Relaxed structures: P-3m1 La2O2Se(01-11) on Pm-3m BaSnO3(110)

3 cells of La2O2Se(01-11) on 4 of BaSnO3(110), with [1-101] along [1-12]; the film is strained by +3.4% and −4.6% in the plane and +0.8% along its normal. The learned potential PET-MAD placed the film on the substrate, for up to three pairs of terminations. DFT then relaxed up to 6 Å on each side of the interface, with the rest of the substrate held and the rest of the film rigid, and the same atoms of each slab alone.

The interface (28 Ba, 36 La, 120 O, 18 Se and 28 Sn atoms), relaxed in r2SCAN+rVV10:
230
Lattice="8.2465 5.8312 0 -8.2465 5.8312 0 0 0 53.76" pbc="T T F"
O -6.184 4.471 7.433
O -2.061 4.471 7.433
O 2.063 4.471 7.433
O 6.186 4.47 7.433
Ba -4.122 5.684 8.442
Ba 0.001 5.684 8.442
Ba 4.124 5.684 8.442
Ba 0.001 11.515 8.442
O 0.001 2.621 8.585
O -4.122 8.452 8.585
O 0.001 8.452 8.585
O 4.124 8.452 8.585
Sn -2.06 2.974 8.683
Sn 2.063 2.974 8.683
Sn -2.06 8.805 8.683
Sn 2.063 8.805 8.683
O -6.185 7.136 9.881
O -2.061 7.136 9.881
O 2.062 7.136 9.881
O 6.185 7.136 9.881
O -2.065 4.23 10.254
O 2.058 4.23 10.254
O -2.065 10.061 10.254
O 2.058 10.061 10.254
O -0.001 0.017 11.513
Sn -6.185 5.826 11.517
O -4.124 5.848 11.513
Sn -2.062 5.826 11.517
O -0.001 5.848 11.513
Sn 2.061 5.826 11.517
O 4.123 5.848 11.513
Sn 6.184 5.826 11.517
Ba -0.002 2.889 11.563
Ba -4.126 8.72 11.563
Ba -0.003 8.72 11.563
Ba 4.121 8.72 11.563
O -2.062 1.458 12.986
O 2.062 1.458 12.986
O -6.185 4.373 12.986
O -2.062 4.373 12.986
O 2.062 4.373 12.986
O 6.185 4.373 12.986
O -2.062 7.289 12.986
O 2.062 7.289 12.986
Ba 0 0 14.443
O -4.123 2.916 14.443
Sn -2.062 2.916 14.443
O 0 2.916 14.443
Sn 2.062 2.916 14.443
O 4.123 2.916 14.443
Ba -4.123 5.831 14.443
Ba 0 5.831 14.443
Ba 4.123 5.831 14.443
Sn -2.062 8.747 14.443
O 0 8.747 14.443
Sn 2.062 8.747 14.443
O -2.062 1.458 15.901
O 2.062 1.458 15.901
O -6.185 4.373 15.901
O -2.062 4.373 15.901
O 2.062 4.373 15.901
O 6.185 4.373 15.901
O -2.062 7.289 15.901
O 2.062 7.289 15.901
O 0 0 17.359
Ba -4.123 2.916 17.359
Ba 0 2.916 17.359
Ba 4.123 2.916 17.359
Sn -6.185 5.831 17.359
O -4.123 5.831 17.359
Sn -2.062 5.831 17.359
O 0 5.831 17.359
Sn 2.062 5.831 17.359
O 4.123 5.831 17.359
Sn 6.185 5.831 17.359
Ba 0 8.747 17.359
O -2.062 1.458 18.817
O 2.062 1.458 18.817
O -6.185 4.373 18.817
O -2.062 4.373 18.817
O 2.062 4.373 18.817
O 6.185 4.373 18.817
O -2.062 7.289 18.817
O 2.062 7.289 18.817
Ba 0 0 20.275
O -4.123 2.916 20.275
Sn -2.062 2.916 20.275
O 0 2.916 20.275
Sn 2.062 2.916 20.275
O 4.123 2.916 20.275
Ba -4.123 5.831 20.275
Ba 0 5.831 20.275
Ba 4.123 5.831 20.275
Sn -2.062 8.747 20.275
O 0 8.747 20.275
Sn 2.062 8.747 20.275
O -2.062 1.458 21.732
O 2.062 1.458 21.732
O -6.185 4.373 21.732
O -2.062 4.373 21.732
O 2.062 4.373 21.732
O 6.185 4.373 21.732
O -2.062 7.289 21.732
O 2.062 7.289 21.732
Ba -0.021 2.917 23.131
Ba -4.104 8.746 23.124
O -0.008 0.046 23.189
Sn -6.188 5.812 23.182
Sn -2.065 5.832 23.197
O 0 5.839 23.176
Sn 2.066 5.835 23.21
O 4.128 5.824 23.173
Sn 6.181 5.836 23.206
O -4.125 5.869 23.187
Ba 0.006 8.715 23.164
Ba 4.115 8.712 23.178
O 2.051 10.044 24.433
O -2.113 4.301 24.53
O 2.058 4.265 24.492
O -1.997 10.147 24.563
O -6.207 7.06 24.829
O -2.003 7.146 24.812
O 6.099 7.161 24.842
O 2.097 7.136 24.861
O -0.032 2.772 25.917
Sn 2.076 2.877 25.93
O -4.096 8.585 25.873
Sn -2.089 2.997 26.044
Sn -2.04 8.773 26.021
O 0.027 8.478 26.097
O 4.095 8.576 26.11
Sn 2.049 8.868 26.051
Ba 8.161 5.822 26.235
Ba 0.045 5.658 26.266
Ba -4.105 5.752 26.266
Ba 4.091 5.644 26.358
O -6.243 4.643 27.213
O 2.075 4.187 27.336
O -2.044 4.383 27.447
O -2.077 10.066 27.495
O 0.19 1.326 28.728
O 0.232 5.433 28.952
O 0.317 9.153 29.213
Se -4.298 7.248 29.27
La 1.347 3.384 29.476
La -6.807 5.255 29.583
Se 3.886 5.397 29.736
Se -4.37 3.276 29.767
La 1.343 7.254 29.832
La -1.924 5.244 29.862
La -1.88 9.244 29.877
La -1.874 1.409 30.005
O -0.777 3.334 30.722
O 7.45 5.365 30.8
O -0.886 7.211 30.834
O 1.921 3.342 31.925
O -6.305 5.328 31.997
O 1.872 7.231 32.105
La 3.046 5.281 32.784
La -5.198 7.257 32.767
La 3.047 9.199 32.797
Se -2.765 5.29 32.923
Se -2.762 9.199 32.928
Se 5.515 7.249 32.96
La -0.268 3.358 33.089
La -0.346 7.238 33.143
La -0.273 11.136 33.114
O 0.886 1.431 33.908
O 0.856 5.262 33.921
O 0.849 9.204 33.926
O -4.711 3.364 35.178
O 3.536 5.307 35.178
O -4.711 7.251 35.178
La 4.675 3.368 35.98
La -3.572 5.311 35.98
La 4.675 7.255 35.98
Se -1.11 3.359 36.13
Se 7.136 5.303 36.13
Se -1.11 7.246 36.13
La 1.353 1.401 36.283
La 1.353 5.288 36.283
La 1.353 9.175 36.283
O 2.489 3.348 37.088
O -5.757 5.292 37.088
O 2.489 7.235 37.088
O -3.097 5.307 38.368
O 5.149 7.251 38.368
O -3.097 9.195 38.368
La -1.958 3.368 39.17
La 6.289 5.311 39.17
La -1.958 7.255 39.17
Se 0.504 1.415 39.32
Se 0.503 5.303 39.32
Se 0.503 9.19 39.32
La 2.967 3.344 39.474
La -5.28 5.288 39.474
La 2.967 7.232 39.474
O -4.143 3.348 40.278
O 4.103 5.292 40.278
O -4.143 7.236 40.278
O -1.483 3.364 41.559
O 6.763 5.307 41.559
O -1.483 7.251 41.559
La -0.341 1.417 42.305
La -0.341 5.305 42.305
La -0.341 9.192 42.305
Se 2.134 3.36 42.485
Se -6.113 5.304 42.485
Se 2.134 7.247 42.485
La -3.666 3.36 42.684
La 4.58 5.303 42.684
La -3.666 7.247 42.684
O -2.519 5.304 43.463
O 5.728 7.248 43.463
O -2.519 9.191 43.463
O 0.192 1.413 44.608
O 0.192 5.301 44.608
O 0.192 9.188 44.608
La 1.264 3.357 45.415
La -6.982 5.301 45.415
La 1.264 7.245 45.415
La -1.994 1.414 45.801
Se -4.543 3.36 45.798
La -1.994 5.302 45.801
Se 3.704 5.304 45.798
Se -4.543 7.247 45.798
La -1.994 9.189 45.801
O -0.874 3.357 46.382
O 7.372 5.301 46.382
O -0.874 7.245 46.382

The strained slab of P-3m1 La2O2Se(01-11) alone (36 La, 36 O and 18 Se atoms), relaxed in r2SCAN+rVV10:
90
Lattice="8.2465 5.8312 0 -8.2465 5.8312 0 0 0 30.72" pbc="T T F"
O 0.173 1.419 6.678
O 0.172 5.306 6.678
O 0.172 9.194 6.678
Se -4.401 3.363 7.263
La 1.295 3.362 7.261
La -6.952 5.306 7.261
Se 3.845 5.306 7.262
La 1.295 7.25 7.261
Se -4.401 7.25 7.263
La -1.97 1.419 7.645
La -1.971 5.307 7.645
La -1.97 9.194 7.645
O -0.89 3.362 8.454
O 7.356 5.306 8.453
O -0.89 7.25 8.454
O 1.838 3.362 9.606
O -6.408 5.305 9.606
O 1.839 7.249 9.606
La 2.991 5.306 10.384
La -5.256 7.25 10.384
La 2.99 9.194 10.384
Se -2.806 5.306 10.589
Se 5.441 7.25 10.589
Se -2.806 9.194 10.589
La -0.342 3.361 10.767
La -0.343 7.248 10.767
La -0.343 11.135 10.767
O 0.816 1.416 11.539
O 0.816 5.303 11.539
O 0.816 9.191 11.539
O 3.47 5.311 12.807
O -4.776 7.255 12.807
O 3.47 9.198 12.807
La 4.609 3.371 13.609
La -3.637 5.315 13.609
La 4.609 7.259 13.609
Se -1.175 3.363 13.759
Se 7.071 5.306 13.759
Se -1.175 7.25 13.759
La 1.288 1.404 13.912
La 1.288 5.292 13.912
La 1.288 9.179 13.912
O 2.424 3.352 14.717
O -5.822 5.296 14.717
O 2.424 7.239 14.717
O -3.162 5.311 15.997
O 5.084 7.255 15.997
O -3.162 9.198 15.997
La -2.023 3.371 16.799
La 6.223 5.315 16.799
La -2.023 7.259 16.799
Se 0.438 1.419 16.949
Se 0.438 5.306 16.949
Se 0.438 9.194 16.949
La 2.902 3.348 17.102
La -5.345 5.292 17.102
La 2.902 7.236 17.102
O -4.208 3.352 17.907
O 4.038 5.296 17.907
O -4.208 7.239 17.907
O -1.548 3.367 19.188
O 6.698 5.311 19.188
O -1.549 7.255 19.188
La -0.406 1.421 19.934
La -0.406 5.309 19.934
La -0.406 9.196 19.934
Se 2.068 3.364 20.114
Se -6.178 5.308 20.114
Se 2.069 7.251 20.114
La -3.731 3.363 20.313
La 4.515 5.307 20.313
La -3.731 7.251 20.313
O -2.584 5.308 21.092
O 5.662 7.252 21.092
O -2.584 9.195 21.092
O 0.127 1.417 22.237
O 0.127 5.304 22.237
O 0.127 9.192 22.237
La 1.199 3.361 23.044
La -7.048 5.305 23.044
La 1.199 7.248 23.044
Se -4.608 3.364 23.427
La -2.059 5.306 23.43
Se 3.639 5.307 23.427
La 6.187 7.249 23.43
Se -4.608 7.251 23.427
La -2.059 9.193 23.43
O -0.94 3.361 24.011
O 7.307 5.305 24.011
O -0.94 7.249 24.011
